Relaxed structures: Al0.9375Ga0.0625As0.875P0.125/Al0.1875Ga0.8125As on GaAs(110)

Each layer is strained to the substrate's lattice, and an alloy is one quasirandom cell.

Bulk Al0.9375Ga0.0625As0.875P0.125, strained in its (110) plane (15 Al, 14 As, 1 Ga and 2 P atoms), relaxed in r2SCAN+rVV10:
32
Lattice="7.9917 0 0 0 11.302 0 0 0 7.9629" pbc="T T T"
As 2.007 4.252 1.002
As 5.984 4.252 1.002
Al 0 5.648 0.998
Al 3.996 5.688 1.038
As 2.004 9.879 1.004
P 5.987 9.877 1.004
Al 4.038 11.261 0.996
Al 7.949 11.251 1.002
Al 5.951 8.475 2.945
As 4.002 1.402 2.978
As 7.985 1.4 2.977
Al 1.996 2.815 2.98
Al 5.995 2.825 2.986
P 4.005 7.078 2.979
As 7.984 7.083 2.975
Al 2.042 8.438 2.984
Al 4.002 5.702 4.934
As 2.009 4.253 4.97
As 5.982 4.253 4.97
Ga 7.985 5.665 4.974
As 2.005 9.877 4.967
As 5.987 9.874 4.968
Al 3.999 11.298 4.977
Al 7.989 11.288 4.971
As 4.002 1.403 6.976
As 7.985 1.4 6.977
Al 2.002 2.825 6.974
Al 5.989 2.834 6.968
As 4.005 7.075 6.975
As 7.984 7.08 6.978
Al 2.002 8.474 6.969
Al 5.99 8.511 7.009

A superlattice of the two layers (36 Al, 60 As, 28 Ga and 4 P atoms), relaxed in r2SCAN:
128
Lattice="7.9917 0 0 0 11.302 0 0 0 31.9219" pbc="T T T"
As 2.007 4.251 1.003
As 5.984 4.251 0.998
Al 0 5.644 0.994
Al 3.996 5.684 1.048
As 2.004 9.878 1
P 5.986 9.871 1.008
Al 7.945 11.238 1.005
Al 4.042 11.252 0.991
Al 5.952 8.47 2.943
As 4.002 1.399 2.971
As 7.985 1.396 2.973
Al 1.996 2.81 2.975
Al 5.995 2.819 2.979
P 4.005 7.075 2.984
As 7.985 7.078 2.971
Al 2.042 8.433 2.979
Al 4.002 5.694 4.933
As 2.01 4.246 4.965
As 5.982 4.246 4.965
Ga 7.985 5.658 4.968
As 2.005 9.875 4.962
As 5.988 9.873 4.964
Al 3.999 11.295 4.971
Al 7.989 11.286 4.967
As 4.002 1.399 6.971
As 7.985 1.398 6.971
Al 2.002 2.82 6.968
Al 5.989 2.829 6.964
As 4.005 7.072 6.969
As 7.984 7.075 6.973
Al 2.002 8.471 6.963
Al 5.991 8.506 7
As 2.007 4.246 8.958
As 5.985 4.247 8.961
Al 0 5.643 8.956
Al 3.996 5.682 8.991
As 2.003 9.878 8.962
P 5.987 9.875 8.953
Al 7.948 11.249 8.958
Al 4.038 11.259 8.953
As 4.003 1.397 10.939
As 7.985 1.394 10.934
Al 1.996 2.807 10.933
Al 5.995 2.819 10.946
P 4.006 7.078 10.924
As 7.984 7.08 10.932
Al 2.042 8.436 10.941
Al 5.952 8.473 10.89
As 5.98 4.249 12.929
As 2.012 4.25 12.914
Al 3.999 5.696 12.872
Ga 7.988 5.655 12.927
As 2.006 9.873 12.93
As 5.987 9.871 12.91
Al 3.998 11.293 12.94
Al 7.99 11.281 12.926
As 0.001 1.415 14.915
As 3.995 1.419 14.927
Al 1.999 2.836 14.922
Al 5.993 2.832 14.929
As 0.001 7.064 14.936
As 3.996 7.059 14.911
Al 2.002 8.473 14.933
Al 5.99 8.473 14.922
Al 0.001 0.012 16.925
Ga 3.995 0.004 16.932
As 1.997 4.24 16.927
As 5.995 4.241 16.93
Al 0 5.65 16.932
Al 3.996 5.649 16.918
As 1.994 9.894 16.928
As 5.998 9.894 16.922
As 0 1.417 18.927
As 3.996 1.417 18.931
Ga 1.998 2.831 18.933
Ga 5.994 2.831 18.933
As 0 7.07 18.925
As 3.995 7.067 18.918
Ga 1.999 8.485 18.932
Ga 5.993 8.484 18.929
Ga 0 0.009 20.927
Ga 3.996 0.004 20.928
As 1.999 4.247 20.929
As 5.992 4.247 20.928
Ga 0 5.662 20.927
Ga 3.996 5.664 20.924
As 1.997 9.896 20.929
As 5.994 9.895 20.929
As -0.001 1.414 22.93
As 3.996 1.415 22.927
Ga 1.998 2.83 22.926
Ga 5.993 2.83 22.924
As 0 7.067 22.932
As 3.996 7.065 22.932
Ga 1.999 8.482 22.924
Ga 5.992 8.482 22.928
Al 0 0.004 24.931
As 1.998 4.244 24.93
As 5.993 4.244 24.926
Al 0 5.651 24.929
Al 3.996 5.652 24.934
As 1.995 9.891 24.928
As 5.996 9.889 24.939
Ga 3.996 11.301 24.927
As 0 1.418 26.929
As 3.995 1.417 26.924
Ga 1.999 2.834 26.936
Ga 5.993 2.831 26.928
As 0.001 7.063 26.929
As 3.995 7.059 26.941
Ga 1.999 8.48 26.931
Ga 5.992 8.478 26.948
Ga -0.001 0.014 28.931
Ga 3.996 0.007 28.921
As 1.997 4.238 28.946
As 5.994 4.241 28.929
Ga 7.989 5.661 28.935
As 1.996 9.898 28.923
As 5.995 9.898 28.945
Ga 3.998 5.658 28.952
As 4.004 1.395 30.933
Ga 2.001 2.81 30.939
Ga 5.99 2.825 30.922
As 7.984 7.078 30.933
Ga 1.999 8.48 30.915
As 7.983 1.395 30.95
As 4.003 7.077 30.953
Ga 5.992 8.512 30.966
